Relaxed structures: amorphous SiO2/HfO2 with an oxide layer of 75% Tb and 25% Te

Each slab has the added oxide between SiO2 below and HfO2 above. Learned potentials melted, quenched and relaxed it. DFT then relaxed only its middle, for up to 12 steps.

A slab (Hf24O109Si24Tb6Te2), relaxed in r2SCAN:
165
Lattice="10.5 0 0 0 10.5 0 0 0 29" pbc="T T F"
O 6.88 1.986 5.138
O 9.453 3.037 5.127
O 0.9 5.006 5.231
O 8.8 5.603 5.352
O 7.811 8.13 5.373
O 8.746 0.333 5.511
O 3.539 5.602 5.529
O 6.226 5.941 5.631
Si 8.409 1.913 5.713
Si 9.922 4.499 5.747
O 1.839 7.519 5.741
O 4.389 0.881 5.79
O 4.967 3.49 5.836
Si 2.026 5.938 5.995
Si 7.684 6.596 5.974
O 2.057 10.131 6.042
Si 5.539 1.998 6.06
Si 4.941 5.082 6.147
O 10.185 8.838 6.06
Si 8.664 9.329 6.121
Si 1.22 8.806 6.484
Si 3.386 0.126 6.831
O 8.416 2.32 7.285
O 10.035 4.465 7.376
O 3.985 9.291 7.517
O 5.978 1.661 7.606
O 1.813 5.718 7.595
O 7.998 6.759 7.588
O 8.048 9.364 7.641
O 4.933 5.23 7.751
O 3.024 1.074 8.075
O 1.264 8.725 8.106
O 1.68 3.224 8.173
Si 0.859 4.606 8.29
O 5.887 7.891 8.3
Si 7.259 2.281 8.4
Si 7.469 8.053 8.44
Si 4.512 8.521 8.818
Si 2.807 2.387 8.962
O 6.784 3.718 8.999
Si 5.278 4.328 9.031
O 4.215 3.142 9.106
O 9.946 10.025 9.442
O 7.788 1.279 9.54
Si 0.733 9.058 9.598
O 0.271 5.003 9.73
O 3.716 7.423 9.682
O 4.81 9.714 9.915
O 7.864 7.983 9.992
Si 9.016 0.55 10.328
O 5.101 5.26 10.342
O 0.473 7.595 10.276
O 2.301 2.186 10.473
O 1.776 9.799 10.595
Si 0.862 6.111 10.733
O 2.421 5.642 10.815
Si 3.905 6.247 10.788
O 9.896 1.647 11.046
Si 7.737 8.579 11.509
Si 5.012 9.784 11.512
O 8.317 10.09 11.453
O 5.661 0.684 11.931
O 6.126 8.655 11.912
Si 2.556 2.409 12.045
O 0.282 5.904 12.231
Si 2.041 9.935 12.211
O 4.218 6.597 12.339
O 3.635 9.574 12.333
O 4.055 2.764 12.39
O 8.458 7.707 12.607
O 1.882 1.035 12.696
Te 6.053 2.303 12.73
O 1.518 3.518 12.705
O 1.001 9.122 13.083
Tb 9.964 1.964 13.151
Si 0.7 4.788 13.359
O 7.789 1.6 13.469
O 9.833 4.059 13.859
Te 5.329 6.641 13.895
Tb 9.974 7.878 14.077
O 5.45 1.989 14.474
O 1.256 5.64 14.59
O 4.816 5.032 14.755
O 3.996 7.627 14.754
O 10.06 1.305 15.282
O 8.92 9.315 15.365
Tb 7.767 0.659 15.53
O 8.579 6.729 15.583
O 2.686 10.451 15.687
O 7.536 3.934 15.831
Hf 5.77 3.354 15.958
Tb 9.546 4.819 16.004
O 6.177 9.247 16.084
Hf 1.252 1.151 16.278
Tb 2.952 5.779 16.342
Hf 4.011 9.074 16.355
O 1.656 3.039 16.701
O 2.07 7.84 16.815
Hf 7.905 8.219 16.761
O 6.347 1.684 17.011
O 0.856 5.559 17.256
O 4.486 7.283 17.349
O 4.585 4.098 17.354
O 9.652 3.565 17.868
O 4.326 10.417 17.898
O 9.615 7.547 17.982
O 8.16 10.139 17.954
O 0.82 0.435 18.062
Hf 1.136 3.866 18.511
Hf 1.175 7.279 18.5
O 7.015 7.573 18.556
Hf 6.212 0.556 18.681
O 2.665 5.297 18.844
Hf 9.644 0.293 19.235
O 2.609 2.596 19.244
Hf 4.176 3.887 19.303
Hf 4.753 7.5 19.262
O 2.799 8.38 19.311
O 7.794 5.118 19.393
Tb 2.854 0.216 19.479
O 7.893 1.591 19.485
Hf 8.6 6.851 19.544
Hf 8.672 3.395 19.554
O 5.285 2.07 19.745
O 0.043 5.676 19.809
O 10.463 2.212 19.867
O 5.19 5.616 19.897
O 0.045 9.106 19.869
O 5.54 9.3 19.875
O 4.077 0.349 21.488
O 9.326 0.346 21.485
O 4.076 3.846 21.489
O 9.325 3.842 21.48
O 4.076 7.347 21.488
O 9.324 7.345 21.481
O 1.357 0.345 21.679
O 6.607 0.351 21.683
O 1.356 3.848 21.676
O 6.605 3.849 21.682
O 1.356 7.346 21.68
O 6.605 7.35 21.688
Hf 0.242 2.096 21.961
Hf 5.491 2.099 21.972
Hf 0.243 5.595 21.962
Hf 5.494 5.599 21.973
Hf 0.243 9.096 21.964
Hf 5.494 9.1 21.971
Hf 2.829 0.346 23.071
Hf 8.081 0.348 23.071
Hf 2.827 3.846 23.071
Hf 8.081 3.846 23.069
Hf 2.83 7.345 23.072
Hf 8.083 7.347 23.072
O 4.127 2.096 23.448
O 9.379 2.097 23.441
O 4.128 5.598 23.447
O 9.379 5.594 23.437
O 4.127 9.096 23.444
O 9.379 9.092 23.44
O 1.684 2.099 23.487
O 6.936 2.1 23.496
O 1.684 5.596 23.493
O 6.938 5.597 23.498
O 1.685 9.097 23.494
O 6.937 9.103 23.498

A slab (Hf24O109Si24Tb6Te2), relaxed in r2SCAN:
165
Lattice="10.5 0 0 0 10.5 0 0 0 30" pbc="T T F"
O 8.882 0.385 5.275
O 0.942 1.291 5.369
O 3.593 0.827 5.502
O 0.524 9.231 5.498
O 6.196 0.616 5.588
O 0.556 6.672 5.729
Si 10.387 0.167 5.855
O 2.601 3.229 6.011
Si 7.65 1.052 6.121
Si 2.325 1.642 6.111
O 7.774 2.646 6.068
O 9.667 4.363 6.226
O 2.803 8.039 6.234
O 5.389 7.23 6.417
Si 1.197 8.036 6.35
Si 4.857 0.524 6.486
O 7.023 5.058 6.491
Si 8.195 3.984 6.847
O 4.294 5.002 6.822
Si 0.125 5.529 6.796
Si 5.708 5.776 7.079
Si 4.173 8.086 7.095
Si 2.924 4.26 7.226
O 4.696 9.592 7.187
O 10.269 0.291 7.466
O 1.544 5.079 7.456
O 7.701 0.554 7.673
O 2.305 1.253 7.714
O 4.858 1.587 7.744
O 9.619 6.216 7.89
O 0.794 8.129 7.948
O 8.339 3.732 8.444
O 8.791 8.791 8.37
Si 8.999 10.402 8.376
Si 3.509 1.893 8.621
O 3.242 3.494 8.631
O 3.883 7.493 8.588
Si 9.894 7.629 8.626
O 5.988 5.991 8.666
Si 4.998 6.842 9.635
O 9.144 0.349 9.895
Si 8.92 3.781 9.924
O 0.032 3.427 10.078
O 3.52 1.452 10.161
O 9.927 7.529 10.242
O 5.735 8.062 10.377
O 8.818 5.251 10.544
O 8.21 2.619 10.816
O 4.544 5.82 10.796
Si 8.897 1.197 11.23
Si 9.839 6.292 11.27
O 0.924 5.904 11.514
Si 3.422 2.207 11.582
Si 0.405 2.994 11.594
O 10.408 1.459 11.837
O 4.393 3.457 11.757
O 1.968 2.899 11.946
Si 5.925 8.488 11.925
O 5.449 10.064 12.046
Si 4.448 5.037 12.216
O 7.52 8.474 12.242
O 8.064 0.51 12.377
O 3.413 1.042 12.713
O 10.147 3.77 12.78
O 9.279 6.31 12.807
O 3.121 5.683 12.915
Si 1.658 6.344 12.935
O 5.138 7.673 13.033
O 1.487 7.923 13.232
Si 8.07 9.632 13.232
O 5.456 5.017 13.481
O 9.652 9.31 13.47
Te 4.91 0.181 13.782
O 5.843 1.74 13.794
Si 9.862 5.079 13.756
O 0.881 5.553 14.145
Tb 1.625 1.587 14.199
O 7.086 9.856 14.503
Te 0.253 8.517 14.795
Hf 5.006 6.698 14.852
O 9.025 4.706 15.005
O 1.295 10.069 15.049
Tb 5.266 3.359 15.21
O 3.413 1.909 15.299
O 3.633 7.923 15.557
O 0.317 1.975 15.816
O 4.163 5.221 15.937
O 6.583 6.791 15.985
O 9.48 9.491 16.127
O 7.141 2.912 16.371
Tb 9.317 3.405 16.695
Tb 7.453 10.392 16.705
Hf 0.229 0.336 17.065
O 4.602 10.046 17.276
O 4.719 3.141 17.421
Hf 3.392 8.375 17.44
O 8.927 1.302 17.607
Tb 3.416 1.451 17.557
O 1.809 9.6 17.766
O 8.135 4.866 18.008
Hf 3.713 4.996 17.978
Hf 6.821 6.626 17.982
O 2.288 3.626 18.067
O 2.377 6.648 18.081
O 7.596 8.622 18.151
Hf 6.542 3.157 18.285
O 5.073 7.543 18.256
O 6.316 1.139 18.411
O 1.32 1.387 18.389
O 5.67 5.031 18.642
O 10.044 10.129 19.048
O 10.02 3.224 19.053
O 10.047 6.707 19.105
Tb 5.67 9.642 19.187
Hf 9.168 1.412 19.826
Hf 9.159 4.978 19.813
Hf 9.118 8.429 19.785
O 3.362 8.836 19.826
O 3.235 1.412 19.928
Hf 1.558 3.058 19.863
Hf 1.641 10.234 19.904
O 3.199 5.093 20.014
Hf 1.561 6.639 19.962
O 7.654 3.147 20.087
O 7.631 6.736 20.055
O 7.718 10.188 20.247
O 0.649 4.901 20.474
O 0.7 8.463 20.46
O 0.506 1.405 20.7
O 5.115 3.249 21.267
O 5.09 6.777 21.345
O 5.137 10.241 21.275
Hf 4.094 1.532 21.842
O 8.528 1.516 21.802
O 2.617 3.198 21.836
Hf 4.141 4.996 21.831
O 8.537 4.977 21.764
O 2.595 6.834 21.839
O 8.597 8.39 21.765
Hf 4.06 8.482 21.867
O 2.622 10.239 21.88
Hf 7.042 3.244 22.153
Hf 7.041 6.748 22.153
Hf 7.041 10.245 22.156
O 6.151 1.495 22.778
O 0.127 3.235 22.809
O 6.153 4.995 22.771
O 0.126 6.741 22.812
O 6.151 8.495 22.78
O 0.125 10.239 22.821
Hf 9.563 1.493 23.526
Hf 9.565 4.994 23.513
Hf 9.563 8.493 23.521
O 3.204 1.491 23.699
Hf 1.877 3.24 23.746
O 3.206 4.995 23.698
Hf 1.878 6.742 23.748
O 3.208 8.493 23.709
Hf 1.878 10.239 23.751
O 8.349 3.243 23.872
O 8.347 6.737 23.868
O 8.347 10.239 23.879
O 0.838 1.494 24.595
O 0.838 4.988 24.585
O 0.837 8.488 24.593

A slab (Hf24O109Si24Tb6Te2), relaxed in r2SCAN:
165
Lattice="10.5 0 0 0 10.5 0 0 0 29" pbc="T T F"
O 8.595 2.858 5.004
O 0.786 3.398 5.18
O 10.207 0.818 5.268
O 5.875 2.416 5.325
O 2.65 5.409 5.342
O 3.262 2.797 5.479
O 1.741 9.798 5.544
Si 10.053 2.413 5.606
O 3.583 8.041 5.552
O 4.184 0.282 5.764
Si 7.246 3.088 5.905
Si 2.167 3.931 5.883
Si 4.482 1.883 6.009
O 9.866 8.601 5.962
O 5.073 6.066 6.116
Si 3.209 9.513 6.14
Si 0.245 10.005 6.078
O 7.181 4.684 6.188
Si 3.532 6.531 6.156
O 7.477 7.368 6.154
Si 6.567 6.095 6.691
Si 8.673 8.107 6.986
O 10.048 2.59 7.216
O 7.49 2.323 7.314
O 2.063 4.099 7.518
O 4.572 2.184 7.598
O 2.935 6.519 7.677
O 3.147 9.309 7.742
O 0.291 10.341 7.668
O 8.343 9.506 7.781
Si 8.811 2.454 8.236
O 6.499 6.269 8.312
O 8.938 7.068 8.255
Si 2.335 5.307 8.588
Si 9.527 10.202 8.678
O 8.754 3.905 8.918
Si 3.953 2.645 9.027
Si 3.524 10.169 9.097
O 9.06 1.182 9.164
O 5.146 9.99 9.192
O 3.059 1.252 9.274
O 3.433 4.185 9.335
Si 7.614 6.942 9.28
O 1.319 5.749 9.722
O 7.163 8.374 9.902
O 5.23 2.553 9.993
O 9.895 9.423 10.062
O 2.857 9.394 10.341
Si 6.246 9.669 10.333
Si 8.505 4.335 10.426
O 7.869 5.852 10.49
O 6.953 0.611 10.666
Si 6.316 2.068 11.022
O 7.513 3.181 11.009
O 9.934 4.528 11.141
Si 0.622 5.707 11.23
O 10.376 7.154 11.319
Si 10.178 8.759 11.56
O 5.548 9.329 11.73
O 5.651 6.693 11.923
Si 2.654 9.539 11.944
O 1.054 9.439 12.171
O 3.31 0.441 12.489
O 5.563 2.058 12.484
O 1.473 5.338 12.496
Si 5.036 8.009 12.527
O 3.429 8.296 12.681
O 9.011 8.921 12.654
Te 9.533 2.343 13.092
Tb 7.418 6.081 13.093
Si 4.224 1.496 13.326
O 8.364 3.872 13.301
O 3.291 2.645 13.994
O 5.786 8.128 14.009
O 8.382 1.199 14.113
O 5.998 4.926 14.194
O 0.272 2.84 14.313
Tb 1.683 4.594 14.574
O 4.979 0.982 14.692
Tb 6.841 2.842 14.665
Tb 8.532 9.217 14.806
O 8.331 6.903 14.917
O 3.516 5.653 15.097
Si 4.971 5.162 15.435
Te 4.836 8.32 15.742
Hf 3.579 1.932 16.023
O 0.406 5.793 15.99
O 5.102 3.626 16.089
O 8.106 3.794 16.05
O 10.137 9.715 16.078
O 5.608 6.584 16.212
O 6.37 9.356 16.227
O 2.522 0.289 16.282
Hf 8.93 5.597 16.401
O 2.024 3.038 16.453
Hf 0.997 10.234 17.349
O 4.691 1.445 17.795
O 9.392 7.316 17.785
O 1.695 8.409 17.909
O 4.601 8.547 17.906
O 7.557 5.228 18.015
O 0.058 1.469 18.062
O 10.062 4.734 18.088
O 2.127 5.04 18.102
Hf 1.007 3.322 18.192
Tb 6.304 3.318 18.201
Hf 0.869 6.591 18.152
Hf 6.064 10.249 18.184
O 7.477 1.122 18.306
O 4.883 5.024 18.28
Tb 6.185 6.841 18.555
O 7.263 8.888 18.852
O 2.424 10.412 19.33
O 2.475 3.012 19.51
Hf 3.298 8.528 19.54
Hf 9.097 1.53 19.554
Hf 3.52 5.037 19.62
Hf 8.952 8.197 19.625
Hf 3.702 1.458 19.688
Hf 8.791 4.952 19.682
O 2.347 6.808 19.725
O 7.838 3.197 19.768
O 9.818 10.097 19.944
O 10.326 6.615 20.048
O 5.014 10.237 19.985
O 4.985 3.087 20.094
O 10.326 3.159 20.076
O 7.731 6.653 20.137
O 4.77 6.801 20.156
O 3.795 1.42 21.738
O 9.045 1.426 21.732
O 3.791 4.924 21.735
O 9.04 4.926 21.733
O 3.793 8.424 21.738
O 9.043 8.417 21.735
O 1.07 1.419 21.934
O 6.322 1.42 21.925
O 1.068 4.92 21.938
O 6.318 4.92 21.926
O 1.07 8.414 21.937
O 6.32 8.421 21.927
Hf 5.204 3.169 22.216
Hf 10.456 3.169 22.22
Hf 5.204 6.67 22.215
Hf 10.454 6.667 22.225
Hf 5.204 10.171 22.22
Hf 10.457 10.167 22.219
Hf 2.541 1.417 23.323
Hf 7.792 1.42 23.315
Hf 2.542 4.918 23.324
Hf 7.788 4.919 23.317
Hf 2.542 8.416 23.326
Hf 7.789 8.419 23.317
O 1.393 3.168 23.75
O 3.835 3.169 23.689
O 6.641 3.17 23.743
O 9.083 3.172 23.688
O 3.838 6.67 23.692
O 6.642 6.67 23.741
O 9.083 6.669 23.697
O 1.393 10.166 23.748
O 3.835 10.172 23.695
O 6.643 10.17 23.743
O 9.083 10.173 23.686
O 1.395 6.667 23.756

A slab (Hf24O109Si24Tb6Te2), relaxed in r2SCAN:
165
Lattice="10.5 0 0 0 10.5 0 0 0 29" pbc="T T F"
O 2.804 2.815 5.115
O 8.186 3.61 5.096
O 4.209 0.537 5.325
O 5.684 2.677 5.262
O 0.268 4.088 5.436
O 9.304 6.249 5.352
O 7.726 0.898 5.48
O 0.856 7.983 5.537
Si 4.201 2.12 5.688
Si 7.235 2.443 5.77
Si 9.264 4.665 5.769
O 3.549 8.567 5.845
O 8.827 8.846 5.779
O 6.186 9.282 5.758
Si 1.425 3.113 6.006
Si 9.853 7.605 6.089
Si 4.667 9.713 6.146
Si 7.643 9.903 6.171
O 0.707 1.694 6.4
Si 2.077 8.446 6.521
O 1.689 9.894 7.125
O 4.124 2.274 7.293
O 8.797 4.752 7.324
O 7.365 2.613 7.393
O 1.978 3.761 7.391
Si 0.971 0.713 7.683
O 10.065 7.369 7.715
O 4.688 10.034 7.735
O 2.145 7.383 7.753
O 7.71 10.076 7.782
Si 2.926 2.761 8.26
Si 7.881 3.848 8.31
O 10.11 0.345 8.446
O 1.993 1.491 8.69
Si 0.854 7.152 8.718
Si 8.61 0.105 8.997
O 6.535 3.787 9.248
Si 4.758 10.345 9.319
O 9.059 3.787 9.405
O 7.893 1.444 9.541
O 3.549 3.56 9.543
O 0.347 5.756 9.639
O 5.268 1.371 9.718
O 5.85 9.302 9.834
Si 6.596 2.285 9.985
O 1.445 8.062 9.992
O 3.322 10.079 10.085
O 8.803 9.701 10.322
Si 9.711 4.796 10.472
O 6.609 7.042 10.947
Si 2.702 8.736 10.859
O 4.09 7.889 11.103
Si 5.704 8.354 11.136
O 0.42 0.595 11.189
O 8.767 5.855 11.241
O 6.907 2.766 11.501
Te 3.893 3.487 11.508
Si 9.539 10.441 11.59
O 2.028 3.129 11.705
O 9.695 3.583 11.659
Si 7.461 6.306 12.111
O 8.616 1.108 12.282
Si 8.376 2.72 12.253
O 2.073 9.112 12.312
O 6.399 9.118 12.347
Tb 1.965 0.998 12.585
O 4.216 1.595 12.665
O 6.352 5.221 12.659
O 9.528 9.399 12.827
O 8.054 7.02 13.451
O 4.617 6.902 13.748
Tb 0.446 8.123 13.732
O 4.48 9.684 13.681
O 8.222 3.19 13.771
O 4.188 4.309 13.932
Si 4.765 0.782 13.98
Si 5.375 5.429 13.952
Tb 7.562 9.649 14.034
O 1.263 2.379 14.114
O 6.25 1.04 14.533
Si 4.714 8.315 14.51
Te 10.312 3.698 14.568
O 3.582 1.069 15.093
O 6.282 5.402 15.286
O 10.335 6.793 15.288
O 6.167 8.352 15.326
O 1.058 9.359 15.385
Tb 2.88 3.166 15.483
Hf 8.136 6.653 15.519
O 8.825 8.631 15.584
O 9.727 2.208 15.652
O 3.686 8.42 15.736
O 8.901 4.758 15.806
Tb 7.479 2.671 15.908
O 0.996 4.25 16.03
Hf 2.55 10.201 16.534
Hf 0.034 8.296 16.98
O 1.716 1.429 17.144
O 8.079 1.026 17.296
Hf 5.195 8.211 17.293
O 3.637 3.731 17.427
O 4.418 10.215 17.414
O 8.981 6.792 17.486
O 6.259 3.371 17.609
Hf 10.205 5.008 17.612
O 4.013 6.649 17.598
Hf 10.191 1.696 17.67
O 6.512 6.657 17.655
O 8.874 3.357 17.827
O 0.894 6.551 17.906
O 1.851 8.947 17.876
O 9.979 10.111 17.852
Hf 5.202 5.025 18.093
O 6.576 9.207 18.549
O 0.821 3.475 18.616
Hf 8.225 10.3 19.037
Hf 2.71 3.215 19.124
Tb 2.549 7.161 19.104
Hf 7.894 6.706 19.24
Hf 5.02 0.01 19.273
Hf 7.519 3.088 19.262
O 6.616 1.247 19.516
O 3.814 1.596 19.629
O 9.233 1.583 19.629
O 3.744 4.943 19.634
O 6.574 4.97 19.586
O 9.219 5.237 19.616
O 4.235 8.631 19.604
O 8.96 8.445 19.672
O 2.66 3.298 21.319
O 7.911 3.306 21.322
O 2.665 6.804 21.318
O 7.913 6.802 21.324
O 2.664 10.309 21.322
O 7.915 10.303 21.323
O 5.189 3.301 21.516
O 10.439 3.304 21.518
O 5.191 6.804 21.52
O 10.441 6.802 21.512
O 5.193 10.303 21.513
O 10.441 10.302 21.52
Hf 4.074 1.551 21.806
Hf 9.327 1.552 21.806
Hf 4.078 5.052 21.802
Hf 9.325 5.053 21.807
Hf 4.079 8.554 21.804
Hf 9.327 8.552 21.807
Hf 1.412 3.301 22.906
Hf 6.66 3.301 22.906
Hf 1.413 6.801 22.901
Hf 6.664 6.802 22.909
Hf 1.413 10.302 22.908
Hf 6.662 10.302 22.906
O 0.264 1.553 23.334
O 2.706 1.554 23.282
O 5.513 1.552 23.332
O 7.954 1.555 23.277
O 0.266 5.055 23.332
O 2.707 5.051 23.272
O 5.515 5.052 23.331
O 7.956 5.054 23.282
O 0.266 8.55 23.332
O 2.707 8.554 23.274
O 5.516 8.556 23.334
O 7.957 8.552 23.28

A slab (Hf24O109Si24Tb6Te2), relaxed in r2SCAN:
165
Lattice="10.5 0 0 0 10.5 0 0 0 29" pbc="T T F"
O 7.322 1.73 5.001
O 6.641 9.567 5.081
O 9.236 10.458 5.11
O 0.609 8.67 5.226
O 7.77 4.581 5.319
O 7.495 7.1 5.267
O 1.306 0.767 5.47
O 10.034 6.24 5.532
Si 7.697 0.242 5.553
O 2.22 6.694 5.726
O 4.83 7.526 5.669
Si 6.352 8.117 5.813
Si 0.179 10.134 5.764
O 3.028 2.708 5.94
Si 7.357 3.101 5.908
Si 8.454 5.959 5.909
O 4.219 4.967 6.029
Si 0.727 7.261 6.027
Si 3.73 6.478 6.293
O 5.844 3.1 6.525
Si 1.938 1.7 6.642
Si 4.263 3.494 6.696
O 8.655 2.882 6.836
O 7.672 0.173 7.188
O 0.671 2.4 7.442
O 6.643 8.289 7.396
O 0.143 10.117 7.395
O 8.443 6.073 7.542
O 0.541 7.594 7.627
O 2.887 0.908 7.728
O 3.634 6.554 7.891
Si 9.725 2.888 8.024
Si 7.491 9.409 8.196
O 3.903 3.24 8.288
Si 0.024 8.908 8.475
O 10.012 4.357 8.658
O 8.923 8.866 8.762
Si 3.551 1.758 8.921
Si 9.016 5.628 8.995
O 9.493 1.939 9.341
O 4.701 0.792 9.474
Si 3.768 6.968 9.469
O 4.189 8.557 9.537
O 6.653 9.747 9.507
O 1.023 9.338 9.64
O 10.065 6.616 9.776
O 7.673 5.421 9.88
Si 5.119 9.8 10.022
O 4.935 6.043 10.144
O 2.526 2.034 10.165
O 2.28 6.773 10.241
Si 6.448 5.887 10.91
Si 0.752 6.796 10.867
Si 9.578 1.787 10.955
Si 0.836 9.598 11.222
O 10.358 0.387 11.428
O 8.145 1.876 11.578
Si 2.966 2.485 11.642
O 6.765 7.298 11.577
O 5.187 9.915 11.612
O 0.011 2.958 11.745
O 0.337 8.138 11.723
O 4.515 2.547 11.929
O 2.278 9.775 11.948
O 2.467 4.023 11.992
O 0.485 5.641 11.98
O 6.311 4.747 12.053
Tb 6.339 1.205 12.419
Si 0.882 4.174 12.414
O 2.139 1.653 12.789
Tb 4.632 4.443 13.248
Tb 5.862 8.392 13.155
Si 2.506 0.091 13.332
O 4.2 6.629 13.444
O 7.27 10.022 13.399
O 3.978 0.14 13.916
O 0.779 3.9 14.01
Hf 0.387 1.834 14.273
O 1.192 10.478 14.292
O 5.915 2.388 14.406
O 9.07 1.473 14.765
O 3.437 3.184 14.903
Si 3.736 7.084 14.94
O 7.597 7.637 14.868
O 2.304 7.768 15.118
Tb 8.486 9.819 15.094
Te 9.028 6.528 15.363
O 4.864 8.185 15.36
Te 4.54 1.754 15.562
O 9.991 8.137 15.703
O 3.773 5.654 15.811
O 6.63 0.035 16.078
O 1.061 2.175 16.056
Hf 1.946 4.108 16.151
O 0.68 5.672 16.321
Tb 7.618 2.098 16.509
Hf 1.261 8.052 16.822
O 5.529 2.784 16.94
Hf 5.54 9.18 17.074
O 8.539 6.278 17.166
O 9.055 0.428 17.404
O 9.112 3.357 17.457
O 3.35 3.889 17.741
O 4.199 10.408 17.745
O 5.661 7.251 17.768
O 1.474 9.82 17.761
O 0.947 3.675 17.936
Hf 4.415 5.762 17.873
O 2.819 7.103 17.851
Hf 10.442 1.829 18.009
Hf 10.073 5.213 18.247
O 0.346 7.243 18.448
O 6.815 9.257 18.6
O 6.049 4.877 18.741
O 6.986 1.665 18.838
Hf 5.63 2.977 19.045
Hf 2.799 0.029 19.093
O 1.591 1.676 19.231
Hf 8.214 0.004 19.293
Tb 7.395 7.072 19.299
Hf 2.309 3.578 19.493
O 9.488 1.592 19.737
O 3.993 2.009 19.75
O 1.13 5.193 19.719
Hf 1.941 7.012 19.704
O 3.625 5.434 19.793
O 8.894 5.45 19.771
O 3.133 8.755 19.908
O 8.987 8.767 19.851
O 0.292 0.052 21.418
O 5.542 0.053 21.407
O 0.291 3.551 21.414
O 5.54 3.555 21.407
O 0.293 7.056 21.413
O 5.541 7.052 21.405
O 3.014 0.056 21.6
O 8.267 0.053 21.607
O 3.01 3.553 21.599
O 8.265 3.555 21.607
O 3.015 7.054 21.607
O 8.263 7.057 21.602
Hf 4.13 1.805 21.886
Hf 9.382 1.804 21.899
Hf 4.128 5.303 21.889
Hf 9.378 5.307 21.892
Hf 4.13 8.806 21.887
Hf 9.382 8.804 21.898
Hf 1.549 0.053 22.998
Hf 6.794 0.052 22.993
Hf 1.544 3.552 22.997
Hf 6.791 3.553 22.993
Hf 1.544 7.053 22.997
Hf 6.791 7.053 22.992
O 0.25 1.805 23.375
O 2.694 1.804 23.416
O 5.498 1.806 23.36
O 7.939 1.803 23.42
O 0.246 5.308 23.365
O 2.688 5.3 23.417
O 5.494 5.304 23.364
O 7.936 5.306 23.416
O 0.252 8.803 23.372
O 2.695 8.807 23.416
O 5.498 8.805 23.361
O 7.94 8.802 23.42
